Relaxed structures: P-3m1 PtSe2(0001) on P63/mmc Ta3AlC2(0001)

3 cells of PtSe2(0001) on 4 of Ta3AlC2(0001), with [01-10] along [11-20]; the film is strained by −4.6% and −4.6% in the plane and +7.2% along its normal. The learned potential PET-MAD placed the film on the substrate, for up to three pairs of terminations. DFT then relaxed up to 6 Å on each side of the interface, with the rest of the substrate held and the rest of the film rigid, and the same atoms of each slab alone.

The interface (8 Al, 16 C, 9 Pt, 18 Se and 24 Ta atoms), relaxed in r2SCAN+rVV10:
75
Lattice="6.1626 0 0 -3.0813 5.337 0 0 0 48" pbc="T T F"
Al 1.541 2.662 7.341
Al 4.622 2.662 7.341
Al 0 5.331 7.341
Al 3.081 5.331 7.341
Ta -0.003 1.78 9.537
Ta 3.078 1.78 9.537
Ta -1.544 4.449 9.537
Ta 1.537 4.449 9.537
C 1.539 0.889 10.781
C 4.62 0.889 10.781
C -0.002 3.558 10.781
C 3.08 3.558 10.781
Ta 0 0 12.092
Ta 3.081 0 12.092
Ta -1.541 2.669 12.092
Ta 1.541 2.669 12.092
C 0 1.779 13.4
C 3.081 1.779 13.4
C -1.541 4.447 13.4
C 1.541 4.447 13.4
Ta 1.541 0.89 14.668
Ta 4.622 0.89 14.668
Ta 0 3.558 14.668
Ta 3.081 3.558 14.668
Al 0 0 16.881
Al 3.081 0 16.881
Al -1.541 2.669 16.881
Al 1.541 2.669 16.881
Ta 1.541 0.89 19.094
Ta 4.622 0.89 19.094
Ta 0 3.558 19.094
Ta 3.081 3.558 19.094
C 0.001 1.78 20.363
C 3.082 1.778 20.358
C -1.538 4.447 20.362
C 1.541 4.445 20.363
Ta 3.087 0.002 21.681
Ta 1.541 2.662 21.681
Ta 4.618 2.671 21.68
Ta -3.08 5.335 21.675
C 1.544 0.882 22.982
C 4.628 0.892 22.981
C 0.002 3.557 22.998
C 3.078 3.559 22.981
Ta -0.001 1.749 24.247
Ta 3.084 1.778 24.188
Ta -1.56 4.461 24.248
Ta 1.571 4.457 24.247
Se 0.002 0.005 26.317
Se 0.007 3.556 26.297
Se 3.085 1.779 26.714
Pt 1.033 1.798 28.085
Pt -2.04 3.553 28.077
Pt 1.019 5.333 28.084
Se -0.994 1.745 29.454
Se 2.081 3.608 29.456
Se -1.075 5.33 29.453
Se 0.003 0.001 32.321
Se 3.084 1.78 32.321
Se 0.003 3.558 32.321
Pt 4.111 0.001 33.733
Pt 1.029 1.78 33.733
Pt -2.052 3.559 33.733
Se 2.056 0.002 35.145
Se -1.026 1.781 35.145
Se 2.056 3.56 35.145
Se 3.088 1.778 38.013
Se 0.007 3.557 38.013
Se -3.074 5.336 38.013
Pt 1.034 1.778 39.41
Pt -2.047 3.557 39.41
Pt 1.034 5.336 39.41
Se -1.021 1.778 40.83
Se 2.06 3.557 40.83
Se -1.021 5.336 40.83

The strained slab of P-3m1 PtSe2(0001) alone (9 Pt and 18 Se atoms), relaxed in r2SCAN+rVV10:
27
Lattice="6.1626 0 0 -3.0813 5.337 0 0 0 28" pbc="T T F"
Se 3.084 1.771 6.87
Se 0.003 3.55 6.87
Se 3.085 5.329 6.87
Pt 1.031 1.771 8.273
Pt 4.111 3.55 8.273
Pt 1.031 5.329 8.273
Se 5.139 1.771 9.659
Se 2.057 3.55 9.659
Se -1.024 5.329 9.659
Se 3.08 1.774 12.588
Se -0.001 3.553 12.588
Se 3.08 5.332 12.588
Pt 1.025 1.774 14.001
Pt 4.106 3.553 14.001
Pt 1.025 5.332 14.001
Se 5.133 1.775 15.412
Se 2.051 3.554 15.412
Se -1.03 5.333 15.412
Se 3.084 1.772 18.28
Se 0.002 3.551 18.28
Se 3.084 5.33 18.28
Pt 1.03 1.772 19.678
Pt 4.111 3.551 19.678
Pt 1.03 5.33 19.678
Se 5.137 1.773 21.097
Se 2.056 3.552 21.097
Se -1.025 5.33 21.097

The interface (8 Al, 16 C, 9 Pt, 18 Se and 24 Ta atoms), relaxed in r2SCAN+rVV10:
75
Lattice="6.1626 0 0 -3.0813 5.337 0 0 0 48" pbc="T T F"
Ta 1.545 0.895 7.332
Ta 4.626 0.895 7.332
Ta 0.004 3.563 7.332
Ta 3.085 3.563 7.332
C 0.005 1.783 8.572
C 3.086 1.783 8.572
C -1.536 4.451 8.572
C 1.545 4.451 8.572
Ta 0.006 0.003 9.876
Ta 3.087 0.003 9.876
Ta -1.535 2.672 9.876
Ta 1.547 2.672 9.876
C 1.544 0.89 11.199
C 4.625 0.89 11.199
C 0.003 3.558 11.199
C 3.084 3.558 11.199
Ta 0 1.779 12.459
Ta 3.081 1.779 12.459
Ta -1.541 4.447 12.459
Ta 1.541 4.447 12.459
Al 0 0 14.672
Al 3.081 0 14.672
Al -1.541 2.669 14.672
Al 1.541 2.669 14.672
Ta 0 1.779 16.886
Ta 3.081 1.779 16.886
Ta -1.541 4.447 16.886
Ta 1.541 4.447 16.886
C 1.541 0.89 18.154
C 4.622 0.89 18.154
C 0 3.558 18.154
C 3.081 3.558 18.154
Ta 0 0.004 19.448
Ta 1.537 2.667 19.448
Ta 3.081 0 19.475
Ta -1.538 2.667 19.451
C 0 1.779 20.764
C 3.078 1.778 20.765
C -1.539 4.446 20.765
C 1.541 4.449 20.765
Ta 3.08 3.558 21.998
Ta 1.539 0.888 22.054
Ta 4.62 0.891 22.055
Ta 0 3.56 22.055
Al 3.081 0.003 24.166
Al -0.019 0.081 24.189
Al -1.462 2.644 24.189
Al 1.478 2.611 24.191
Se 3.083 3.558 25.829
Se -0.003 1.781 26.495
Se 0.004 5.334 26.643
Pt 4.09 1.807 28.004
Pt 1.056 3.551 28.014
Pt -2.068 5.319 27.999
Se 2.126 1.913 29.431
Se -1.193 3.558 29.42
Se 2.144 5.204 29.42
Se -0.005 1.768 32.454
Se 3.076 3.547 32.454
Se -0.005 5.326 32.454
Pt 4.102 1.769 33.867
Pt 1.021 3.548 33.867
Pt -2.06 5.327 33.867
Se 2.047 1.77 35.278
Se -1.034 3.549 35.278
Se 2.047 5.328 35.278
Se -0.001 1.767 38.146
Se 3.08 3.546 38.146
Se -0.001 5.325 38.146
Pt 4.107 1.767 39.544
Pt 1.026 3.546 39.544
Pt -2.055 5.325 39.544
Se 2.052 1.767 40.963
Se -1.029 3.546 40.963
Se 2.052 5.325 40.963
